Relaxed surfaces of FeTlB2O6 (R-3)

Miller indices refer to the conventional cell with roughly a = 4.8 Å, c = 15.2 Å. A slab's termination, or an adsorbate's site, needn't be the most stable one. Unless it was free, the lattice is the bulk crystal's, which may come from another functional.

A (10-14) slab with H2O added as an adsorbate (16 B, 8 Fe, 2 H, 49 O and 8 Tl atoms), relaxed in r2SCAN+U with the first 24 atoms held:
83
Lattice="4.8081 7.539 0 -4.8081 7.539 0 0 0 24.657" pbc="T T F"
O -3.065 9.392 5.979
O 1.744 9.391 5.979
O -1.511 5.683 6.165
O 3.298 5.683 6.165
O -1.094 2.974 6.729
O -3.726 6.405 6.745
O 1.082 6.405 6.745
B -2.483 10.381 6.705
B 2.325 10.381 6.704
O -1.094 10.512 6.73
B -2.345 6.496 6.84
B 2.463 6.496 6.839
Tl 0.031 0.951 6.89
Tl 0.03 8.49 6.889
Fe -0.089 4.744 6.971
Fe -0.089 12.283 6.971
O 1.562 3.714 7.485
O 1.562 11.254 7.485
O -1.804 7.482 7.698
O 3.004 7.482 7.697
O -0.595 5.018 8.834
O -0.594 12.558 8.833
O -4.001 8.778 9.019
O 0.807 8.778 9.019
Tl -2.454 3.977 9.626
Tl 2.362 3.985 9.643
B 0.003 5.968 9.638
Fe -2.392 7.773 9.643
Fe 2.428 7.774 9.636
O -1.368 9.522 9.63
O 3.446 9.528 9.627
B 0.003 13.509 9.641
O -3.432 6.036 9.679
O 1.375 6.038 9.683
B 0.007 2.065 9.764
B 0.002 9.601 9.762
O -0.778 6.802 10.391
O 4.033 6.803 10.392
O 0.567 3.009 10.59
O 0.556 10.551 10.585
O 1.849 8.113 11.55
O -2.988 8.087 11.574
O -1.634 4.31 11.757
O -1.629 11.867 11.788
B -2.425 9.04 12.387
B 2.401 9.052 12.381
Fe -0.018 3.345 12.508
B -2.415 5.138 12.514
O 1.025 5.074 12.482
Tl 0.049 7.133 12.498
O -1.056 9.129 12.51
O 3.768 9.129 12.535
Fe -0.031 10.877 12.505
O 1.022 12.611 12.477
B 2.4 5.156 12.558
Tl 0.009 14.656 12.551
O -3.223 9.866 13.136
O 1.595 9.88 13.121
O -1.811 6.081 13.326
O 2.984 6.09 13.385
O -0.626 3.644 14.45
O -0.563 11.134 14.473
O 0.834 7.44 14.575
O -3.955 7.386 14.702
Fe -2.308 6.358 15.171
Tl 2.372 10.139 15.235
Tl -2.423 10.163 15.246
B -0.048 4.601 15.3
Fe 2.48 6.373 15.339
B -0.029 12.131 15.321
O 1.331 4.66 15.369
O -1.312 8.131 15.405
B 0.071 8.269 15.384
O 1.359 12.223 15.416
B 0.1 0.738 15.473
O 3.519 8.157 15.454
O -0.826 5.454 16.014
O -0.854 12.935 16.005
O 0.689 1.731 16.187
O 0.679 9.192 16.194
H 0.651 6.255 17.093
O 1.516 6.704 17.205
H 1.31 7.654 17.285

A (10-14) slab with H2O added as an adsorbate (16 B, 8 Fe, 2 H, 49 O and 8 Tl atoms), relaxed in r2SCAN+U with the first 24 atoms held:
83
Lattice="4.8081 7.539 0 -4.8081 7.539 0 0 0 24.657" pbc="T T F"
O -3.065 9.392 5.979
O 1.744 9.391 5.979
O -1.511 5.683 6.165
O 3.298 5.683 6.165
O -1.094 2.974 6.729
O -3.726 6.405 6.745
O 1.082 6.405 6.745
B -2.483 10.381 6.705
B 2.325 10.381 6.704
O -1.094 10.512 6.73
B -2.345 6.496 6.84
B 2.463 6.496 6.839
Tl 0.031 0.951 6.89
Tl 0.03 8.49 6.889
Fe -0.089 4.744 6.971
Fe -0.089 12.283 6.971
O 1.562 3.714 7.485
O 1.562 11.254 7.485
O -1.804 7.482 7.698
O 3.004 7.482 7.697
O -0.595 5.018 8.834
O -0.594 12.558 8.833
O -4.001 8.778 9.019
O 0.807 8.778 9.019
Tl -2.455 3.976 9.626
Tl 2.355 3.978 9.633
B 0.002 5.969 9.64
Fe -2.385 7.775 9.637
Fe 2.421 7.778 9.643
O -1.364 9.524 9.63
O 3.444 9.523 9.628
B 0.002 13.509 9.639
O -3.434 6.039 9.682
O 1.375 6.04 9.683
B 0.005 2.064 9.765
B 0.005 9.6 9.768
O -0.778 6.804 10.391
O 4.028 6.803 10.39
O 0.562 3.008 10.591
O 0.564 10.542 10.597
O -2.971 8.105 11.563
O 1.833 8.117 11.576
O -1.642 4.307 11.75
O -1.632 11.844 11.766
B -2.414 9.047 12.392
B 2.392 9.055 12.415
Fe -0.036 3.34 12.52
B -2.42 5.139 12.505
O 1.022 5.075 12.465
B 2.394 5.141 12.512
Tl 0.043 7.134 12.518
O -1.046 9.128 12.531
O 3.764 9.127 12.529
Fe -0.016 10.873 12.524
O 1.016 12.614 12.471
Tl 0.033 14.676 12.512
O -3.22 9.865 13.142
O 1.596 9.873 13.173
O -1.821 6.09 13.31
O 2.987 6.094 13.321
O -0.607 3.651 14.42
O -0.61 11.182 14.459
O -3.992 7.394 14.657
O 0.799 7.371 14.676
Fe -2.342 6.354 15.159
Fe 2.474 6.37 15.179
Tl -2.44 10.153 15.247
B -0.064 4.618 15.268
B -0.081 12.168 15.322
B 0.047 0.702 15.449
O 1.316 4.688 15.416
O -1.37 8.115 15.395
O 3.473 8.124 15.425
B 0.025 8.246 15.448
Tl 2.323 10.163 15.366
O 1.3 12.262 15.422
O -0.893 5.423 15.982
O -0.919 12.971 16.002
O 0.652 1.672 16.206
O 0.575 9.229 16.182
H -0.493 2.538 17.13
H -1.152 3.954 17.349
O -1.339 2.999 17.383

A (10-14) slab with NH3 added as an adsorbate (16 B, 8 Fe, 3 H, 1 N, 48 O and 8 Tl atoms), relaxed in r2SCAN+U with the first 24 atoms held:
84
Lattice="4.8081 7.539 0 -4.8081 7.539 0 0 0 24.657" pbc="T T F"
O -3.065 9.392 5.979
O 1.744 9.391 5.979
O -1.511 5.683 6.165
O 3.298 5.683 6.165
O -1.094 2.974 6.729
O -3.726 6.405 6.745
O 1.082 6.405 6.745
B -2.483 10.381 6.705
B 2.325 10.381 6.704
O -1.094 10.512 6.73
B -2.345 6.496 6.84
B 2.463 6.496 6.839
Tl 0.031 0.951 6.89
Tl 0.03 8.49 6.889
Fe -0.089 4.744 6.971
Fe -0.089 12.283 6.971
O 1.562 3.714 7.485
O 1.562 11.254 7.485
O -1.804 7.482 7.698
O 3.004 7.482 7.697
O -0.595 5.018 8.834
O -0.594 12.558 8.833
O -4.001 8.778 9.019
O 0.807 8.778 9.019
Tl -2.453 3.977 9.625
Tl 2.362 3.985 9.642
B 0.002 5.969 9.64
Fe -2.391 7.771 9.644
Fe 2.427 7.773 9.635
O -1.368 9.522 9.632
O 3.445 9.527 9.627
B 0.003 13.509 9.641
O -3.432 6.036 9.678
O 1.375 6.038 9.682
B 0.006 2.064 9.763
B 0.002 9.6 9.762
O -0.777 6.803 10.393
O 4.033 6.804 10.392
O 0.566 3.009 10.589
O 0.556 10.551 10.585
O -2.988 8.086 11.573
O 1.845 8.107 11.551
O -1.633 4.311 11.756
O -1.631 11.869 11.788
B -2.425 9.036 12.387
B 2.398 9.051 12.378
Fe -0.02 3.345 12.505
B -2.412 5.142 12.511
O 1.024 5.077 12.487
Tl 0.053 7.134 12.512
O -1.055 9.125 12.519
O 3.765 9.13 12.527
Fe -0.033 10.882 12.503
O 1.024 12.613 12.475
B 2.4 5.16 12.559
Tl 0.007 14.657 12.552
O -3.224 9.865 13.133
O 1.59 9.876 13.118
O -1.808 6.084 13.324
O 2.982 6.095 13.385
O -0.623 3.63 14.445
O -0.573 11.154 14.462
O 0.832 7.433 14.617
O -3.953 7.392 14.697
Fe -2.307 6.357 15.171
Tl 2.366 10.146 15.225
Tl -2.421 10.162 15.235
B -0.056 4.591 15.303
Fe 2.469 6.383 15.345
B -0.038 12.137 15.326
O 1.322 4.652 15.383
O -1.314 8.132 15.431
O 3.527 8.168 15.446
B 0.07 8.277 15.415
O 1.348 12.232 15.415
B 0.105 0.744 15.471
O -0.856 5.428 16.009
O -0.864 12.924 16.033
O 0.7 1.723 16.201
O 0.664 9.236 16.186
H 0.754 6.243 17.327
N 1.666 6.697 17.316
H 1.544 7.68 17.535
H 2.271 6.256 17.998

A (10-14) slab with NH3 added as an adsorbate (16 B, 8 Fe, 3 H, 1 N, 48 O and 8 Tl atoms), relaxed in r2SCAN+U with the first 24 atoms held:
84
Lattice="4.8081 7.539 0 -4.8081 7.539 0 0 0 24.657" pbc="T T F"
O -3.065 9.392 5.979
O 1.744 9.391 5.979
O -1.511 5.683 6.165
O 3.298 5.683 6.165
O -1.094 2.974 6.729
O -3.726 6.405 6.745
O 1.082 6.405 6.745
B -2.483 10.381 6.705
B 2.325 10.381 6.704
O -1.094 10.512 6.73
B -2.345 6.496 6.84
B 2.463 6.496 6.839
Tl 0.031 0.951 6.89
Tl 0.03 8.49 6.889
Fe -0.089 4.744 6.971
Fe -0.089 12.283 6.971
O 1.562 3.714 7.485
O 1.562 11.254 7.485
O -1.804 7.482 7.698
O 3.004 7.482 7.697
O -0.595 5.018 8.834
O -0.594 12.558 8.833
O -4.001 8.778 9.019
O 0.807 8.778 9.019
Tl -2.455 3.977 9.633
Tl 2.353 3.974 9.624
B 0.002 5.969 9.639
Fe -2.388 7.779 9.644
Fe 2.423 7.775 9.637
O -1.365 9.522 9.629
O 3.444 9.524 9.629
B 0.002 13.509 9.64
O -3.433 6.041 9.684
O 1.373 6.038 9.682
B 0.005 2.061 9.769
B 0.005 9.603 9.764
O -0.781 6.802 10.391
O 4.03 6.804 10.391
O 0.564 3 10.601
O 0.561 10.548 10.589
O -2.976 8.123 11.581
O 1.835 8.107 11.559
O -1.647 11.841 11.746
O -1.633 4.304 11.766
B 2.392 9.049 12.387
B -2.416 9.055 12.424
Fe -0.021 3.334 12.528
B -2.416 5.14 12.511
O 1.012 5.07 12.468
B 2.384 5.136 12.498
Tl 0.031 7.137 12.508
O -1.046 9.129 12.537
O 3.761 9.129 12.528
Fe -0.038 10.882 12.522
O 1.021 12.615 12.465
Tl 0.041 14.675 12.519
O 1.587 9.869 13.135
O -3.214 9.87 13.189
O -1.822 6.09 13.322
O 2.982 6.09 13.297
O -0.602 11.197 14.42
O -0.62 3.638 14.466
O 0.808 7.396 14.642
O -4.015 7.371 14.672
Fe 2.458 6.357 15.142
Fe -2.341 6.367 15.175
Tl 2.348 10.151 15.245
B -0.094 4.63 15.325
B -0.072 12.163 15.279
O 1.285 4.733 15.415
O -1.339 8.111 15.437
O 3.431 8.112 15.39
B 0.044 8.239 15.447
Tl -2.483 10.166 15.36
O 1.309 12.233 15.437
B 0.017 0.697 15.457
O -0.933 5.424 16.017
O -0.907 12.973 15.977
O 0.579 1.655 16.213
O 0.65 9.201 16.207
H -0.67 10.077 17.422
N -1.57 10.559 17.47
H -1.432 11.559 17.575
H -2.16 10.181 18.199

A (10-14) slab (16 B, 8 Fe, 48 O and 8 Tl atoms), relaxed in r2SCAN+U with the first 24 atoms held:
80
Lattice="4.8081 7.539 0 -4.8081 7.539 0 0 0 24.657" pbc="T T F"
O -3.065 9.392 5.979
O 1.744 9.391 5.979
O -1.511 5.683 6.165
O 3.298 5.683 6.165
O -1.094 2.974 6.729
O -3.726 6.405 6.745
O 1.082 6.405 6.745
B -2.483 10.381 6.705
B 2.325 10.381 6.704
O -1.094 10.512 6.73
B -2.345 6.496 6.84
B 2.463 6.496 6.839
Tl 0.031 0.951 6.89
Tl 0.03 8.49 6.889
Fe -0.089 4.744 6.971
Fe -0.089 12.283 6.971
O 1.562 3.714 7.485
O 1.562 11.254 7.485
O -1.804 7.482 7.698
O 3.004 7.482 7.697
O -0.595 5.018 8.834
O -0.594 12.558 8.833
O -4.001 8.778 9.019
O 0.807 8.778 9.019
Tl -2.453 3.977 9.63
Tl 2.356 3.977 9.63
B 0.002 5.969 9.641
Fe -2.385 7.773 9.64
Fe 2.423 7.773 9.64
O -1.366 9.523 9.628
O 3.443 9.523 9.629
B 0.003 13.509 9.641
O -3.432 6.037 9.681
O 1.375 6.037 9.682
B 0.004 2.063 9.765
B 0.004 9.601 9.764
O -0.777 6.803 10.393
O 4.032 6.804 10.392
O 0.561 3.008 10.591
O 0.56 10.547 10.59
O -2.974 8.105 11.565
O 1.834 8.105 11.564
O -1.636 4.309 11.763
O -1.636 11.848 11.762
B -2.417 9.051 12.391
B 2.391 9.051 12.39
Fe -0.027 3.339 12.517
B -2.416 5.143 12.515
O 1.021 5.075 12.473
B 2.393 5.143 12.514
Tl 0.04 7.135 12.528
O -1.047 9.129 12.525
O 3.761 9.128 12.528
Fe -0.027 10.878 12.516
O 1.019 12.614 12.473
Tl 0.039 14.675 12.527
O -3.219 9.873 13.137
O 1.589 9.874 13.135
O -1.818 6.093 13.322
O 2.991 6.094 13.322
O -0.609 3.63 14.461
O -0.608 11.168 14.46
O -3.975 7.397 14.67
O 0.835 7.401 14.666
Fe -2.323 6.368 15.185
Fe 2.486 6.368 15.184
B -0.066 4.617 15.316
Tl -2.441 10.163 15.268
Tl 2.366 10.161 15.268
B -0.066 12.155 15.317
O 1.315 4.709 15.41
O -1.318 8.14 15.423
O 3.49 8.138 15.426
B 0.071 8.271 15.449
O 1.315 12.246 15.411
B 0.071 0.732 15.45
O -0.899 5.433 15.989
O -0.901 12.969 15.991
O 0.652 1.722 16.174
O 0.653 9.257 16.177
